Relaxed structures: Fm-3m TbTe(100) on R3m InGaZnO4(11-20)

8 cells of TbTe(100) on 3 of InGaZnO4(11-20), with [01-3] along [2-201]; the film is strained by +1.6% and −3.9% in the plane and +0.5% along its normal. The learned potential PET-MAD placed the film on the substrate, for up to three pairs of terminations. DFT then relaxed up to 6 Å on each side of the interface, with the rest of the substrate held and the rest of the film rigid, and the same atoms of each slab alone.

The interface (33 Ga, 33 In, 132 O, 32 Tb, 32 Te and 33 Zn atoms), relaxed in r2SCAN+rVV10:
295
Lattice="-3.822 8.5737 0 -13.3769 -8.5737 0 0 0 44.8" pbc="T T F"
O -15.221 -4.394 7.29
O -9.488 -4.394 7.29
O -15.274 -0.741 7.319
O -9.541 -0.741 7.319
O -3.808 -0.741 7.319
O -7.577 4.18 7.29
O -13.064 -6.434 7.4
O -11.594 -2.841 7.433
O -5.861 -2.841 7.433
O -11.153 2.14 7.4
O -5.42 2.14 7.4
O -3.95 5.733 7.433
In -11.442 -5.138 7.547
In -9.531 3.436 7.547
In -3.798 3.436 7.547
Ga -15.481 -2.555 7.561
Ga -9.748 -2.555 7.561
Ga -4.015 -2.555 7.561
Zn -13.01 -8.293 7.658
Zn -11.1 0.28 7.658
Zn -5.367 0.28 7.658
O -12.35 -0.506 8.928
O -6.617 -0.506 8.928
O -0.884 -0.506 8.928
Zn -14.282 -0.008 8.942
Zn -8.549 -0.008 8.942
Zn -2.816 -0.008 8.942
O -10.463 -6.574 8.96
In -14.308 -5.524 8.961
Ga -12.453 -2.486 9.042
Ga -6.72 -2.486 9.042
O -8.553 2 8.96
O -2.82 2 8.96
In -12.398 3.05 8.961
In -6.665 3.05 8.961
Ga -4.809 6.088 9.042
O -14.339 -2.477 9.105
O -8.607 -2.477 9.105
O -6.696 6.097 9.105
O -12.497 -4.435 9.274
O -10.586 4.138 9.274
O -4.853 4.138 9.274
O -13.399 -6.634 10.69
In -11.465 -5.611 10.717
O -9.589 -4.479 10.684
Ga -15.294 -2.521 10.721
Ga -9.561 -2.521 10.721
O -11.461 -2.397 10.699
O -5.728 -2.397 10.699
O -15.241 -0.502 10.654
O -9.508 -0.502 10.654
O -3.775 -0.502 10.654
Zn -17.178 -0.022 10.71
Zn -11.445 -0.022 10.71
Zn -5.712 -0.022 10.71
O -11.488 1.939 10.69
O -5.755 1.939 10.69
In -9.554 2.963 10.717
In -3.821 2.963 10.717
O -7.678 4.095 10.684
O -1.945 4.095 10.684
Ga -7.65 6.053 10.721
O -3.817 6.177 10.699
O -10.51 -6.6 12.346
In -14.332 -5.541 12.346
O -12.421 -4.467 12.346
O -14.332 -2.5 12.346
Ga -12.421 -2.518 12.346
O -8.599 -2.5 12.346
Ga -6.688 -2.518 12.346
O -12.421 -0.55 12.346
O -0.956 -0.55 12.346
O -6.688 -0.55 12.346
Zn -14.332 0.006 12.346
Zn -8.599 0.006 12.346
Zn -2.866 0.006 12.346
O -8.599 1.974 12.346
O -2.866 1.974 12.346
In -12.421 3.033 12.346
In -6.688 3.033 12.346
O -10.51 4.107 12.346
O -4.777 4.107 12.346
O -6.688 6.074 12.346
Ga -4.777 6.055 12.346
Zn -13.377 -8.567 14.001
O -13.377 -6.6 14.001
In -11.466 -5.541 14.001
O -9.555 -4.467 14.001
Ga -15.288 -2.518 14.001
O -11.466 -2.5 14.001
Ga -9.555 -2.518 14.001
O -5.733 -2.5 14.001
O -15.288 -0.55 14.001
O -9.555 -0.55 14.001
O -3.822 -0.55 14.001
Zn -11.466 0.006 14.001
Zn -5.733 0.006 14.001
O -11.466 1.974 14.001
O -5.733 1.974 14.001
In -9.555 3.033 14.001
In -3.822 3.033 14.001
O -7.644 4.107 14.001
O -1.911 4.107 14.001
Ga -7.644 6.055 14.001
O -3.822 6.074 14.001
O -10.51 -6.6 15.656
In -14.332 -5.541 15.656
O -12.421 -4.467 15.656
O -14.332 -2.5 15.656
Ga -12.421 -2.518 15.656
O -8.599 -2.5 15.656
Ga -6.688 -2.518 15.656
O -12.421 -0.55 15.656
O -0.956 -0.55 15.656
O -6.688 -0.55 15.656
Zn -14.332 0.006 15.656
Zn -8.599 0.006 15.656
Zn -2.866 0.006 15.656
O -8.599 1.974 15.656
O -2.866 1.974 15.656
In -12.421 3.033 15.656
In -6.688 3.033 15.656
O -10.51 4.107 15.656
O -4.777 4.107 15.656
O -6.688 6.074 15.656
Ga -4.777 6.055 15.656
Zn -13.377 -8.567 17.311
O -13.377 -6.6 17.311
In -11.466 -5.541 17.311
O -9.555 -4.467 17.311
Ga -15.288 -2.518 17.311
O -11.466 -2.5 17.311
Ga -9.555 -2.518 17.311
O -5.733 -2.5 17.311
O -15.288 -0.55 17.311
O -9.555 -0.55 17.311
O -3.822 -0.55 17.311
Zn -11.466 0.006 17.311
Zn -5.733 0.006 17.311
O -11.466 1.974 17.311
O -5.733 1.974 17.311
In -9.555 3.033 17.311
In -3.822 3.033 17.311
O -7.644 4.107 17.311
O -1.911 4.107 17.311
Ga -7.644 6.055 17.311
O -3.822 6.074 17.311
O -10.51 -6.6 18.966
In -14.332 -5.541 18.966
O -12.421 -4.467 18.966
O -14.332 -2.5 18.966
Ga -12.421 -2.518 18.966
O -8.599 -2.5 18.966
Ga -6.688 -2.518 18.966
O -12.421 -0.55 18.966
O -0.956 -0.55 18.966
O -6.688 -0.55 18.966
Zn -14.332 0.006 18.966
Zn -8.599 0.006 18.966
Zn -2.866 0.006 18.966
O -8.599 1.974 18.966
O -2.866 1.974 18.966
In -12.421 3.033 18.966
In -6.688 3.033 18.966
O -10.51 4.107 18.966
O -4.777 4.107 18.966
O -6.688 6.074 18.966
Ga -4.777 6.055 18.966
O -11.408 1.923 20.496
O -13.348 -6.637 20.562
In -11.466 -5.525 20.611
Ga -9.555 -2.585 20.601
O -5.721 -2.492 20.623
O -9.544 -0.597 20.609
O -3.826 -0.553 20.606
Zn -17.169 -0.033 20.571
Zn -11.428 -0.034 20.571
Zn -5.705 0.001 20.591
O -5.676 1.965 20.577
In -9.523 3.107 20.565
In -3.809 3.119 20.619
O -3.791 6.109 20.598
O -9.509 -4.536 20.705
O -11.465 -2.594 20.658
Ga -15.26 -2.53 20.666
O -15.235 -0.571 20.693
O -7.567 4.085 20.685
O -1.844 4.11 20.674
Ga -7.626 6.041 20.651
O -1.175 -0.512 22.101
Zn -8.488 0.14 22.081
O -10.589 -6.664 22.209
In -14.293 -5.711 22.236
O -8.588 -2.517 22.234
O -8.695 2.051 22.209
In -12.35 2.768 22.243
O -10.527 4.174 22.19
Ga -6.656 -2.49 22.312
O -12.293 -0.654 22.301
O -6.67 -0.547 22.311
Zn -14.19 -0.026 22.276
Zn -3.02 0.155 22.262
O -2.879 2.114 22.315
O -4.75 4.243 22.252
Ga -4.826 6.122 22.273
O -12.467 -4.56 22.365
Ga -12.362 -2.629 22.402
O -14.294 -2.505 22.37
In -6.566 2.879 22.35
O -6.82 6.066 22.374
Zn -11.421 0.605 23.507
Ga -9.525 -2.096 23.73
O -3.59 6.588 23.698
Zn -3.854 8.491 23.657
O -13.404 -6.828 23.803
O -9.505 -0.259 23.801
Zn -5.916 0.597 23.834
In -9.67 3.111 23.815
O -4.11 -0.245 23.879
In -11.547 -5.816 23.975
O -11.241 -2.729 24.003
Ga -15.158 -2.173 24.022
Ga -3.943 -2.065 23.955
O -5.775 -2.655 24.07
In -3.901 3.163 24.063
O -14.638 -0.379 24.294
O -8.742 -3.08 25.087
O -6.793 5.504 25.102
O -14.662 -3.417 25.212
O -11.55 0.45 25.447
O -7.074 0.552 25.48
Tb -9.364 0.721 25.766
Tb -10.704 -3.618 26.032
Tb -6.784 -3.246 25.959
Tb -13.549 0.549 25.955
Tb -6.04 5.092 26.901
Tb -14.957 -3.726 27.191
Tb -6.309 0.81 27.379
Te -3.697 7.091 27.42
Te -8.661 -5.453 27.536
Te -12.884 -5.957 27.579
Te -12.663 -1.772 27.719
Te -4.243 -1.355 27.669
Te -3.978 2.847 27.689
Te -8.355 3.133 27.67
Te -8.549 -1.373 27.825
Tb -1.867 0.696 28.006
Tb -3.715 7.164 30.505
Tb -13.02 -5.722 30.625
Tb -12.553 2.894 30.559
Tb -12.755 -1.404 30.695
Tb -4.178 -1.44 30.73
Tb -8.256 2.909 30.709
Tb -3.866 2.85 30.701
Tb -8.515 -1.409 30.787
Te -6.216 0.743 30.796
Te -5.943 5.004 30.826
Te -15.036 -3.546 30.851
Te -14.796 0.724 30.93
Te -10.524 0.763 30.945
Te -10.761 -3.573 31.016
Te -6.471 -3.544 30.967
Te -1.889 0.692 31.039
Te -13.017 -5.694 33.737
Te -12.778 -1.408 33.737
Te -8.478 -1.408 33.737
Te -4.178 -1.408 33.737
Te -12.539 2.879 33.737
Te -8.239 2.879 33.737
Te -3.939 2.879 33.737
Te -3.7 7.166 33.737
Tb -15.046 -3.552 34.353
Tb -10.747 -3.553 34.353
Tb -6.447 -3.553 34.353
Tb -14.808 0.734 34.353
Tb -10.508 0.734 34.353
Tb -6.208 0.734 34.353
Tb -1.909 0.734 34.353
Tb -5.969 5.021 34.353
Tb -13.017 -5.693 36.718
Tb -12.778 -1.406 36.718
Tb -8.479 -1.406 36.718
Tb -4.179 -1.406 36.718
Tb -12.54 2.881 36.718
Tb -8.24 2.881 36.718
Tb -3.94 2.881 36.718
Tb -3.701 7.167 36.718
Te -15.047 -3.549 37.462
Te -10.748 -3.549 37.462
Te -6.448 -3.549 37.462
Te -14.808 0.738 37.462
Te -10.509 0.738 37.462
Te -6.209 0.738 37.462
Te -1.909 0.738 37.462
Te -5.97 5.025 37.462

The strained slab of Fm-3m TbTe(100) alone (32 Tb and 32 Te atoms), relaxed in r2SCAN+rVV10:
64
Lattice="-3.822 8.5737 0 -13.3769 -8.5737 0 0 0 24" pbc="T T F"
Te -13.001 -5.699 6.908
Te -12.764 -1.414 6.906
Te -8.462 -1.411 6.906
Te -4.163 -1.413 6.905
Te -12.524 2.875 6.906
Te -8.225 2.873 6.908
Te -3.925 2.874 6.906
Te -3.685 7.162 6.905
Tb -15.034 -3.557 7.653
Tb -10.73 -3.554 7.653
Tb -6.433 -3.556 7.653
Tb -14.793 0.731 7.653
Tb -10.496 0.728 7.653
Tb -6.192 0.732 7.653
Tb -1.894 0.73 7.653
Tb -5.954 5.018 7.654
Tb -13.004 -5.701 10.021
Tb -12.761 -1.41 10.019
Tb -8.466 -1.415 10.02
Tb -4.164 -1.413 10.018
Tb -12.525 2.873 10.019
Tb -8.222 2.876 10.021
Tb -3.924 2.875 10.02
Tb -3.687 7.16 10.018
Te -15.031 -3.554 10.68
Te -10.734 -3.557 10.68
Te -6.433 -3.556 10.68
Te -14.794 0.73 10.68
Te -10.492 0.733 10.68
Te -6.194 0.73 10.679
Te -1.895 0.731 10.68
Te -5.955 5.019 10.681
Te -13.006 -5.696 13.341
Te -12.767 -1.409 13.341
Te -8.467 -1.409 13.341
Te -4.167 -1.409 13.341
Te -12.528 2.878 13.341
Te -8.228 2.878 13.341
Te -3.928 2.878 13.341
Te -3.69 7.165 13.341
Tb -15.036 -3.554 13.956
Tb -10.736 -3.554 13.956
Tb -6.436 -3.554 13.956
Tb -14.797 0.733 13.956
Tb -10.497 0.733 13.956
Tb -6.197 0.733 13.956
Tb -1.898 0.733 13.956
Tb -5.958 5.02 13.956
Tb -13.007 -5.695 16.322
Tb -12.768 -1.408 16.322
Tb -8.468 -1.408 16.322
Tb -4.168 -1.408 16.322
Tb -12.529 2.879 16.322
Tb -8.229 2.879 16.322
Tb -3.929 2.879 16.322
Tb -3.691 7.166 16.322
Te -15.037 -3.55 17.066
Te -10.737 -3.55 17.066
Te -6.437 -3.55 17.066
Te -14.798 0.736 17.066
Te -10.498 0.736 17.066
Te -6.198 0.736 17.066
Te -1.899 0.736 17.066
Te -5.959 5.023 17.066
